Relaxed structures from a DFT study of the Σ89 (994)[1-10] symmetric tilt grain boundary in bcc Ta

They can include metastable forms and reference structures, such as a clean host or a free molecule. Learned potentials proposed many of the starting structures, and made any amorphous part.

One form of the boundary (Ta102), relaxed in r2SCAN:
102
Lattice="4.6737 0 0 -2.3369 15.5888 0 0 0 25.5321" pbc="T T T"
Ta 1.168 0.382 0.27
Ta 3.505 7.358 0.475
Ta 1.168 14.408 0.672
Ta 1.168 5.748 1.053
Ta -1.168 12.816 1.164
Ta 3.505 4.178 1.548
Ta 1.168 11.232 1.598
Ta 1.168 2.633 2.151
Ta -1.168 9.645 2.19
Ta 3.505 1.054 2.571
Ta 1.168 8.034 2.662
Ta -1.168 15.185 2.993
Ta 3.505 6.546 3.109
Ta 1.168 13.614 3.21
Ta 1.168 4.874 3.864
Ta -1.168 11.889 3.86
Ta 3.505 3.192 4.19
Ta 1.168 10.166 4.184
Ta 3.505 0.2 5.511
Ta 1.168 1.806 5.511
Ta 3.505 5.667 5.511
Ta 1.168 7.298 5.511
Ta -1.168 8.826 5.511
Ta 1.168 12.527 5.511
Ta -1.168 14.245 5.511
Ta 3.505 3.192 6.832
Ta 1.168 10.166 6.839
Ta 1.168 4.874 7.159
Ta -1.168 11.889 7.162
Ta 1.168 13.614 7.812
Ta 3.505 6.546 7.913
Ta -1.168 15.185 8.029
Ta 1.168 8.034 8.361
Ta 3.505 1.054 8.451
Ta -1.168 9.645 8.833
Ta 1.168 2.633 8.871
Ta 1.168 11.232 9.425
Ta 3.505 4.178 9.474
Ta -1.168 12.816 9.859
Ta 1.168 5.748 9.969
Ta 1.168 14.408 10.351
Ta 3.505 7.358 10.547
Ta 1.168 0.382 10.753
Ta 1.168 8.958 11.074
Ta 3.505 1.933 11.203
Ta -1.168 10.537 11.587
Ta 1.168 3.485 11.677
Ta 1.168 12.104 12.112
Ta 3.505 5.051 12.202
Ta -1.168 13.655 12.585
Ta 1.168 6.631 12.715
Ta 1.168 15.207 13.036
Ta -1.168 8.231 13.241
Ta 1.168 1.181 13.438
Ta 1.168 9.84 13.819
Ta 3.505 2.773 13.93
Ta -1.168 11.411 14.314
Ta 1.168 4.356 14.364
Ta 1.168 12.956 14.917
Ta 3.505 5.944 14.956
Ta -1.168 14.535 15.337
Ta 1.168 7.555 15.428
Ta 3.505 0.404 15.76
Ta -1.168 9.043 15.875
Ta 1.168 1.975 15.976
Ta 3.505 3.7 16.626
Ta 1.168 10.715 16.63
Ta 1.168 5.423 16.95
Ta -1.168 12.397 16.956
Ta 3.505 1.344 18.277
Ta 1.168 3.061 18.277
Ta 3.505 6.763 18.277
Ta 1.168 8.29 18.277
Ta -1.168 9.922 18.277
Ta 1.168 13.783 18.277
Ta -1.168 15.389 18.277
Ta 1.168 5.423 19.605
Ta -1.168 12.397 19.598
Ta 3.505 3.7 19.928
Ta 1.168 10.715 19.925
Ta 1.168 1.975 20.578
Ta -1.168 9.043 20.679
Ta 3.505 0.404 20.795
Ta 1.168 7.555 21.127
Ta -1.168 14.535 21.217
Ta 3.505 5.944 21.599
Ta 1.168 12.956 21.637
Ta 1.168 4.356 22.191
Ta -1.168 11.411 22.24
Ta 3.505 2.773 22.625
Ta 1.168 9.84 22.735
Ta 1.168 1.181 23.117
Ta -1.168 8.231 23.313
Ta 1.168 15.207 23.519
Ta 1.168 6.631 23.84
Ta -1.168 13.655 23.969
Ta 3.505 5.051 24.353
Ta 1.168 12.104 24.443
Ta 1.168 3.485 24.878
Ta -1.168 10.537 24.968
Ta 3.505 1.933 25.351
Ta 1.168 8.958 25.481

One form of the boundary (Ta208), relaxed in r2SCAN:
208
Lattice="9.3474 0 0 -2.3369 15.5888 0 0 0 26.2008" pbc="T T T"
Ta 1.164 9.659 0.046
Ta 5.846 9.644 0.06
Ta 1.176 1.013 0.287
Ta 5.842 0.993 0.297
Ta -1.184 8.06 0.593
Ta 3.52 8.063 0.601
Ta 1.179 15.032 0.657
Ta 5.836 15.064 0.691
Ta 1.172 6.507 0.998
Ta 5.842 6.459 1.073
Ta 3.513 13.541 1.186
Ta -1.175 13.582 1.251
Ta 3.472 4.852 1.685
Ta 8.211 4.861 1.665
Ta 5.857 11.946 1.745
Ta 1.155 11.961 1.721
Ta 5.848 3.261 1.946
Ta 1.166 3.224 1.989
Ta -1.17 10.405 2.199
Ta 3.507 10.403 2.209
Ta 3.357 1.633 2.375
Ta 8.33 1.632 2.378
Ta 1.169 8.848 2.711
Ta 5.837 8.858 2.783
Ta 5.847 0.723 3.434
Ta 3.523 7.256 3.363
Ta 8.156 7.27 3.362
Ta 1.321 14.21 3.362
Ta 5.686 14.205 3.384
Ta 1.157 5.521 3.538
Ta 1.175 0.035 3.736
Ta 5.842 5.586 3.731
Ta 3.488 12.585 3.907
Ta -1.161 12.655 3.934
Ta 4.347 3.349 4.375
Ta 7.354 3.354 4.372
Ta 1.183 11.283 4.656
Ta 5.82 11.312 4.67
Ta 1.173 2.929 4.862
Ta -1.168 9.73 4.86
Ta 3.507 9.702 4.898
Ta 3.517 0.841 5.181
Ta 8.188 0.845 5.181
Ta 1.166 7.825 5.233
Ta 5.835 7.715 5.357
Ta -0.558 5.465 5.693
Ta 2.887 5.452 5.679
Ta 3.542 14.41 5.837
Ta 0.32 14.008 5.967
Ta 6.744 14.015 5.967
Ta 5.852 1.651 6.454
Ta 5.846 4.782 6.608
Ta 1.18 0.927 6.769
Ta 3.528 7.881 6.866
Ta 8.147 7.912 6.853
Ta 3.453 2.923 7.114
Ta 8.242 2.922 7.117
Ta 1.17 9.803 7.099
Ta 5.835 9.803 7.08
Ta -1.171 11.524 7.079
Ta 3.501 11.252 7.313
Ta 1.171 4.236 7.729
Ta 5.695 12.732 8.046
Ta 1.306 12.712 8.068
Ta 3.654 5.618 8.428
Ta 8.031 5.63 8.428
Ta 3.558 0.349 8.49
Ta 8.125 0.338 8.479
Ta 1.161 7.217 8.462
Ta -1.163 14.229 8.452
Ta 3.495 14.428 8.521
Ta 5.847 7.44 8.693
Ta 5.842 2.13 9.255
Ta -1.161 8.99 9.324
Ta 3.499 8.972 9.325
Ta 1.166 1.837 9.379
Ta 1.186 10.516 9.749
Ta 5.82 10.546 9.772
Ta 3.437 3.415 9.955
Ta 8.247 3.41 9.966
Ta -1.173 12.059 10.152
Ta 3.505 12.093 10.2
Ta 5.845 5.046 10.388
Ta 1.167 5.075 10.462
Ta 1.163 13.717 10.667
Ta 5.84 13.702 10.651
Ta 3.507 6.659 11.018
Ta 8.181 6.663 11.013
Ta -1.178 15.21 11.106
Ta 3.509 15.294 11.073
Ta 1.168 8.223 11.414
Ta 3.511 1.182 11.502
Ta 8.17 1.181 11.514
Ta 5.846 8.242 11.456
Ta -1.173 9.826 11.98
Ta 3.511 9.82 12.004
Ta 1.166 2.737 12.128
Ta 5.841 2.774 12.065
Ta 1.175 11.393 12.402
Ta 5.835 11.426 12.429
Ta 3.508 4.344 12.634
Ta 8.175 4.333 12.647
Ta -1.142 12.966 12.846
Ta 3.47 12.98 12.859
Ta 5.847 5.93 13.147
Ta 1.165 5.945 13.161
Ta 1.169 14.595 13.398
Ta 5.834 14.576 13.388
Ta 3.491 7.526 13.702
Ta 8.194 7.529 13.694
Ta 1.175 0.525 13.792
Ta 5.831 0.557 13.758
Ta 5.838 9.082 14.098
Ta 1.169 9.13 14.173
Ta 3.497 2.047 14.287
Ta 8.186 2.007 14.351
Ta 1.154 3.643 14.846
Ta 5.856 3.627 14.822
Ta -1.201 10.727 14.765
Ta 3.538 10.736 14.786
Ta 1.162 12.327 15.046
Ta 5.844 12.365 15.089
Ta 3.504 5.186 15.309
Ta 8.181 5.184 15.3
Ta -1.319 13.957 15.478
Ta 3.654 13.956 15.476
Ta 5.842 6.741 15.812
Ta 1.174 6.731 15.883
Ta 1.324 1.384 16.484
Ta 5.69 1.379 16.463
Ta -1.146 8.319 16.462
Ta 3.488 8.332 16.463
Ta 1.164 14.866 16.535
Ta 5.853 10.068 16.639
Ta 1.168 10.003 16.832
Ta 5.836 15.554 16.836
Ta 8.172 2.933 17.035
Ta 3.522 3.004 17.007
Ta -0.343 12.234 17.473
Ta 2.664 12.239 17.476
Ta 1.191 4.277 17.77
Ta 5.828 4.306 17.756
Ta 3.504 5.887 17.998
Ta 8.179 5.859 17.961
Ta 5.838 12.66 17.963
Ta 5.844 7.764 18.334
Ta -1.178 14.744 18.281
Ta 3.493 14.748 18.281
Ta 1.176 7.874 18.458
Ta 4.123 10.137 18.779
Ta 7.568 10.124 18.793
Ta 3.469 1.179 18.937
Ta 0.267 1.574 19.068
Ta 6.691 1.581 19.067
Ta 1.159 13.938 19.555
Ta 1.165 10.806 19.708
Ta 5.831 14.662 19.869
Ta -1.136 7.676 19.954
Ta 3.483 7.708 19.966
Ta 8.181 4.065 20.18
Ta 1.176 5.785 20.18
Ta 5.84 5.786 20.199
Ta -1.232 12.666 20.217
Ta 3.557 12.666 20.214
Ta 3.51 4.337 20.413
Ta 5.839 11.353 20.83
Ta 1.316 2.857 21.147
Ta 5.705 2.877 21.169
Ta -1.02 9.959 21.528
Ta 3.356 9.97 21.529
Ta 3.515 1.161 21.621
Ta 8.173 1.36 21.553
Ta 5.85 8.371 21.562
Ta 3.453 15.24 21.59
Ta -1.115 15.251 21.58
Ta 1.164 8.149 21.794
Ta 3.512 6.617 22.425
Ta 8.172 6.599 22.425
Ta 1.169 13.459 22.355
Ta 5.845 13.751 22.479
Ta 5.825 5.073 22.849
Ta 1.191 5.043 22.873
Ta -1.236 12.179 23.066
Ta 3.573 12.174 23.055
Ta 3.506 3.496 23.3
Ta 8.183 3.53 23.252
Ta 1.165 10.543 23.489
Ta 5.844 10.514 23.563
Ta 1.171 1.887 23.751
Ta 5.848 1.872 23.767
Ta -1.17 8.926 24.113
Ta 3.503 8.93 24.118
Ta 3.502 0.295 24.174
Ta 8.189 0.379 24.207
Ta 5.843 7.366 24.515
Ta 1.165 7.347 24.556
Ta -1.16 14.408 24.615
Ta 3.5 14.407 24.602
Ta 3.5 5.769 25.104
Ta 8.184 5.763 25.081
Ta 1.169 12.815 25.166
Ta 5.845 12.852 25.228
Ta 1.175 4.162 25.529
Ta 5.836 4.196 25.502
Ta 3.502 11.245 25.735
Ta -1.164 11.256 25.747
Ta 8.152 2.623 25.947
Ta 3.54 2.609 25.959

The cleaved cell (Ta208, net moment 1.1 μB), relaxed in r2SCAN:
208
Lattice="9.3474 0 0 2.3369 15.5888 0 0 0 39.0485" pbc="T T F"
Ta 4.649 4.527 6.904
Ta 9.326 4.534 6.897
Ta 4.655 13.16 7.143
Ta 9.323 13.152 7.145
Ta 2.32 6.124 7.235
Ta 6.998 6.115 7.225
Ta 2.318 14.733 7.429
Ta 6.995 14.736 7.438
Ta 4.662 7.561 7.644
Ta 9.328 7.564 7.648
Ta 2.318 0.58 7.843
Ta 6.996 0.582 7.847
Ta 2.319 9.199 8.139
Ta 6.992 9.199 8.141
Ta 4.655 2.141 8.372
Ta 9.333 2.147 8.363
Ta 4.656 10.691 8.556
Ta 9.326 10.687 8.562
Ta 2.318 3.761 8.691
Ta 6.993 3.756 8.68
Ta 2.319 12.323 8.896
Ta 6.993 12.324 8.91
Ta 4.661 5.347 9.385
Ta 9.33 5.344 9.388
Ta 4.66 13.954 9.618
Ta 9.332 13.952 9.616
Ta 6.998 6.924 9.84
Ta 2.321 6.917 9.852
Ta 6.999 15.519 10.081
Ta 11.671 15.523 10.062
Ta 4.662 8.501 10.283
Ta 9.333 8.499 10.296
Ta 2.326 1.524 10.532
Ta 7.001 1.523 10.533
Ta 2.326 10.093 10.767
Ta 6.999 10.092 10.778
Ta 4.662 3.079 11.043
Ta 9.342 3.072 11.037
Ta 4.669 11.642 11.219
Ta 9.332 11.639 11.228
Ta 2.322 4.617 11.539
Ta 7.008 4.618 11.512
Ta 2.326 13.197 11.692
Ta 7.002 13.194 11.732
Ta 4.668 6.201 12.034
Ta 9.335 6.212 12.054
Ta 4.671 14.822 12.242
Ta 9.338 14.815 12.249
Ta 2.324 7.778 12.524
Ta 7.005 7.801 12.506
Ta 9.346 0.848 12.738
Ta 4.669 0.829 12.764
Ta 4.671 9.389 12.961
Ta 9.343 9.379 12.992
Ta 7.01 2.391 13.337
Ta 2.34 2.427 13.351
Ta 2.331 10.941 13.491
Ta 7.021 10.966 13.551
Ta 4.688 3.959 13.769
Ta 9.33 3.965 13.787
Ta 4.672 12.512 13.891
Ta 9.356 12.512 13.903
Ta 7.025 5.494 14.223
Ta 2.324 5.48 14.286
Ta 2.328 14.099 14.343
Ta 7.025 14.087 14.417
Ta 4.668 7.103 14.736
Ta 9.369 7.117 14.786
Ta 6.994 0.145 14.973
Ta 2.35 0.16 14.966
Ta 2.358 8.634 15.188
Ta 7.01 8.673 15.2
Ta 4.659 1.703 15.459
Ta 9.368 1.787 15.489
Ta 4.687 10.188 15.62
Ta 9.365 10.221 15.66
Ta 7.023 3.2 16.28
Ta 2.331 11.778 16.25
Ta 4.784 4.867 16.42
Ta 9.305 4.91 16.501
Ta 9.413 13.447 16.536
Ta 4.583 13.471 16.471
Ta 2.382 3.381 16.635
Ta 7.003 11.926 16.583
Ta 6.97 6.505 16.839
Ta 2.383 15.12 16.91
Ta 2.436 6.382 16.987
Ta 6.938 14.982 17.069
Ta 4.686 7.85 17.645
Ta 2.304 9.291 17.842
Ta 2.302 0.709 17.894
Ta 7.06 9.302 17.887
Ta 7.068 0.462 18.019
Ta 9.345 7.57 17.972
Ta 4.788 2.439 18.089
Ta 4.606 11.069 18.127
Ta 9.272 2.629 18.217
Ta 9.416 11.146 18.23
Ta 11.211 13.536 18.936
Ta 1.206 5.021 19.026
Ta 7.548 5.004 18.98
Ta 8.191 13.528 19.024
Ta 4.222 5.005 19.074
Ta 5.169 13.566 19.1
Ta 2.449 2.628 19.835
Ta 6.953 11.152 19.815
Ta 2.451 11.045 19.912
Ta 4.643 0.462 20.025
Ta 6.93 2.446 19.959
Ta 9.413 0.696 20.141
Ta 2.377 7.617 20.136
Ta 4.707 9.276 20.151
Ta 9.354 9.321 20.208
Ta 7.022 7.822 20.379
Ta 9.448 14.977 20.97
Ta 9.29 6.387 21.053
Ta 4.654 15.125 21.145
Ta 4.737 6.484 21.219
Ta 9.337 3.384 21.379
Ta 9.386 11.922 21.475
Ta 6.97 13.44 21.511
Ta 2.413 4.891 21.564
Ta 6.931 4.858 21.635
Ta 2.455 13.456 21.57
Ta 4.693 3.167 21.799
Ta 4.692 11.756 21.788
Ta 2.321 10.162 22.419
Ta 7.027 10.2 22.374
Ta 7.044 1.685 22.581
Ta 2.336 1.78 22.562
Ta 9.34 8.631 22.834
Ta 4.689 8.647 22.875
Ta 4.697 0.14 23.09
Ta 9.355 0.152 23.083
Ta 2.327 7.094 23.287
Ta 7.037 7.095 23.317
Ta 9.347 14.069 23.615
Ta 4.69 14.086 23.699
Ta 4.676 5.486 23.826
Ta 9.377 5.453 23.754
Ta 2.34 12.497 24.135
Ta 7.008 12.499 24.116
Ta 2.368 3.957 24.274
Ta 7.007 3.951 24.272
Ta 9.356 10.953 24.515
Ta 4.673 10.933 24.56
Ta 4.679 2.391 24.741
Ta 9.361 2.418 24.732
Ta 2.332 9.355 25.083
Ta 7.023 9.364 25.054
Ta 7.013 0.804 25.245
Ta 2.334 0.831 25.311
Ta 4.684 7.773 25.547
Ta 9.348 7.774 25.51
Ta 2.328 14.82 25.806
Ta 7.009 14.807 25.791
Ta 2.331 6.222 26.034
Ta 7.027 6.209 26.018
Ta 9.344 13.216 26.306
Ta 4.666 13.232 26.357
Ta 9.355 4.629 26.519
Ta 4.673 4.651 26.541
Ta 2.329 11.634 26.814
Ta 7.008 11.63 26.783
Ta 2.335 3.056 27.02
Ta 7.012 3.059 26.981
Ta 4.647 10.048 27.287
Ta 9.36 10.059 27.275
Ta 4.644 1.491 27.512
Ta 9.357 1.497 27.516
Ta 7.007 8.493 27.748
Ta 2.322 8.502 27.838
Ta 9.333 15.524 27.964
Ta 4.667 15.538 28.095
Ta 9.352 6.924 28.233
Ta 4.649 6.938 28.251
Ta 2.34 13.941 28.475
Ta 6.983 13.932 28.513
Ta 2.331 5.35 28.71
Ta 6.998 5.353 28.736
Ta 9.349 12.347 28.958
Ta 4.653 12.351 28.978
Ta 4.657 3.766 29.182
Ta 9.342 3.762 29.182
Ta 7.003 10.786 29.425
Ta 6.996 2.203 29.653
Ta 2.327 10.733 29.653
Ta 2.322 2.178 29.878
Ta 4.727 9.144 30.025
Ta 9.27 9.141 30.029
Ta 4.718 0.584 30.265
Ta 9.262 0.568 30.293
Ta 6.999 7.582 30.447
Ta 2.321 7.592 30.486
Ta 4.703 14.604 30.734
Ta 9.29 14.579 30.675
Ta 4.696 6.01 30.893
Ta 9.297 6.005 30.889
Ta 2.356 13.231 31.123
Ta 6.99 12.953 31.184
Ta 2.329 4.65 31.338
Ta 7.002 4.38 31.388
Ta 4.62 11.515 31.491
Ta 9.387 11.53 31.484
Ta 4.632 2.947 31.704
Ta 9.372 2.958 31.714
Ta 7.021 10.051 31.927
Ta 7.019 1.427 32.152

The cleaved cell (Ta208), relaxed in r2SCAN:
208
Lattice="9.3474 0 0 2.3369 15.5888 0 0 0 39.0485" pbc="T T F"
Ta 9.315 1.544 6.746
Ta 4.867 9.927 7.134
Ta 2.399 2.945 7.234
Ta 6.918 2.963 7.229
Ta 7.003 11.628 7.406
Ta 9.341 4.396 7.543
Ta 4.648 4.668 7.604
Ta 4.619 12.95 7.873
Ta 9.328 13.193 7.897
Ta 2.253 6.026 8.047
Ta 7.063 6.018 8.04
Ta 6.944 14.603 8.194
Ta 2.334 14.74 8.217
Ta 4.645 7.568 8.518
Ta 9.352 7.592 8.452
Ta 2.257 0.595 8.683
Ta 7.052 0.575 8.65
Ta 2.362 9.211 8.899
Ta 6.981 9.159 8.895
Ta 4.659 2.166 9.062
Ta 9.334 2.236 9.288
Ta 9.28 10.749 9.352
Ta 4.699 10.772 9.552
Ta 6.989 3.78 9.75
Ta 2.262 12.361 9.749
Ta 2.334 3.783 9.758
Ta 7.012 12.383 9.962
Ta 4.659 5.352 10.242
Ta 9.331 5.352 10.193
Ta 4.666 13.934 10.427
Ta 9.316 13.948 10.462
Ta 7.013 6.943 10.688
Ta 2.303 6.952 10.679
Ta 6.995 15.533 10.865
Ta 11.672 15.528 10.927
Ta 9.345 8.509 11.087
Ta 4.645 8.491 11.203
Ta 2.347 1.495 11.424
Ta 6.981 1.506 11.418
Ta 2.305 10.08 11.581
Ta 7.03 10.066 11.686
Ta 4.655 3.068 11.92
Ta 9.346 3.057 11.96
Ta 4.666 11.643 12.146
Ta 9.368 11.654 12.105
Ta 2.319 4.653 12.415
Ta 7.011 4.652 12.394
Ta 2.341 13.221 12.559
Ta 7.021 13.215 12.62
Ta 4.667 6.214 12.907
Ta 9.338 6.234 12.916
Ta 4.678 14.807 13.129
Ta 9.361 14.816 13.13
Ta 2.327 7.77 13.402
Ta 7.011 7.79 13.403
Ta 4.674 0.813 13.643
Ta 9.359 0.821 13.656
Ta 9.349 9.373 13.843
Ta 4.683 9.365 13.856
Ta 2.349 2.423 14.201
Ta 7.015 2.392 14.194
Ta 2.347 10.939 14.341
Ta 7.034 10.952 14.438
Ta 4.695 3.954 14.651
Ta 9.336 3.961 14.681
Ta 4.685 12.505 14.8
Ta 9.371 12.499 14.792
Ta 7.03 5.493 15.111
Ta 2.331 5.461 15.179
Ta 2.335 14.084 15.235
Ta 7.043 14.081 15.3
Ta 4.668 7.091 15.624
Ta 9.377 7.108 15.645
Ta 2.361 0.155 15.836
Ta 7.011 0.145 15.85
Ta 2.359 8.621 16.061
Ta 7.023 8.668 16.083
Ta 4.668 1.698 16.343
Ta 9.379 1.765 16.38
Ta 4.687 10.167 16.51
Ta 9.382 10.215 16.537
Ta 7.036 3.179 17.13
Ta 2.344 11.767 17.121
Ta 4.799 4.858 17.302
Ta 9.308 4.898 17.377
Ta 7.023 11.903 17.429
Ta 9.423 13.437 17.414
Ta 4.614 13.459 17.352
Ta 2.387 3.381 17.53
Ta 6.982 6.506 17.717
Ta 2.41 15.102 17.808
Ta 2.439 6.377 17.876
Ta 6.953 14.989 17.942
Ta 4.696 7.84 18.536
Ta 2.311 9.293 18.711
Ta 2.324 0.718 18.769
Ta 7.068 9.303 18.772
Ta 7.084 0.448 18.899
Ta 9.35 7.57 18.858
Ta 4.808 2.451 18.97
Ta 4.633 11.07 19.011
Ta 9.273 2.618 19.098
Ta 9.419 11.139 19.112
Ta 11.159 13.512 19.815
Ta 1.185 5.013 19.908
Ta 7.516 4.994 19.857
Ta 8.164 13.523 19.893
Ta 4.183 5.007 19.953
Ta 5.116 13.583 19.989
Ta 2.452 2.628 20.714
Ta 6.958 11.143 20.706
Ta 6.945 2.426 20.843
Ta 2.47 11.034 20.791
Ta 4.66 0.475 20.905
Ta 9.444 0.671 21.012
Ta 2.385 7.594 20.995
Ta 4.714 9.263 21.033
Ta 9.366 9.321 21.09
Ta 7.038 7.83 21.278
Ta 9.46 14.969 21.84
Ta 9.292 6.384 21.94
Ta 4.691 15.138 22.047
Ta 4.761 6.477 22.1
Ta 9.343 3.371 22.277
Ta 9.401 11.935 22.33
Ta 2.418 4.899 22.439
Ta 6.981 13.444 22.391
Ta 2.485 13.456 22.432
Ta 6.952 4.857 22.519
Ta 4.71 3.186 22.654
Ta 4.709 11.756 22.662
Ta 2.346 10.168 23.305
Ta 7.037 10.207 23.267
Ta 7.066 1.691 23.472
Ta 2.347 1.8 23.453
Ta 9.348 8.63 23.711
Ta 4.714 8.643 23.767
Ta 4.722 0.148 23.962
Ta 9.368 0.149 23.956
Ta 2.349 7.097 24.155
Ta 7.048 7.092 24.202
Ta 9.364 14.081 24.486
Ta 9.389 5.461 24.647
Ta 4.71 14.087 24.587
Ta 4.694 5.485 24.716
Ta 2.357 12.505 25.016
Ta 7.027 12.507 25.016
Ta 2.38 3.962 25.165
Ta 7.022 3.95 25.176
Ta 9.368 10.953 25.359
Ta 4.695 10.929 25.45
Ta 4.698 2.386 25.6
Ta 9.369 2.419 25.59
Ta 2.348 9.36 25.932
Ta 7.04 9.364 25.952
Ta 2.35 0.843 26.192
Ta 7.032 0.821 26.15
Ta 9.368 7.771 26.401
Ta 4.695 7.78 26.457
Ta 2.348 14.82 26.674
Ta 7.029 14.817 26.675
Ta 2.35 6.197 26.888
Ta 7.035 6.2 26.912
Ta 4.692 13.209 27.235
Ta 9.364 13.203 27.154
Ta 4.69 4.606 27.427
Ta 9.365 4.603 27.412
Ta 2.365 11.635 27.673
Ta 7.014 11.633 27.681
Ta 2.348 3.056 27.908
Ta 7.031 3.06 27.906
Ta 9.36 10.08 28.099
Ta 4.691 10.082 28.217
Ta 4.693 1.525 28.393
Ta 9.355 1.524 28.389
Ta 2.36 8.49 28.634
Ta 7.013 8.494 28.65
Ta 4.687 15.521 28.866
Ta 9.365 15.515 28.878
Ta 4.685 6.922 29.115
Ta 9.361 6.912 29.08
Ta 2.357 13.937 29.327
Ta 7.019 13.933 29.324
Ta 2.35 5.335 29.546
Ta 7.021 5.352 29.547
Ta 9.365 12.355 29.808
Ta 4.684 12.317 30.046
Ta 4.68 3.742 30.257
Ta 9.352 3.744 30.26
Ta 2.286 10.722 30.409
Ta 7.084 10.728 30.411
Ta 2.345 2.108 30.608
Ta 7.016 2.127 30.588
Ta 4.683 9.202 30.839
Ta 9.36 9.17 30.791
Ta 4.739 0.587 31.061
Ta 9.304 0.599 31.056
Ta 2.366 7.56 31.296
Ta 7.003 7.564 31.308
Ta 9.372 14.537 31.54
Ta 4.685 14.812 31.494
Ta 4.679 6.112 31.721
Ta 9.36 6.143 31.718
Ta 2.393 13.089 31.856
Ta 6.984 13.107 31.851
Ta 2.326 4.528 32.025
Ta 7.04 4.57 32.029
Ta 9.364 11.596 32.303
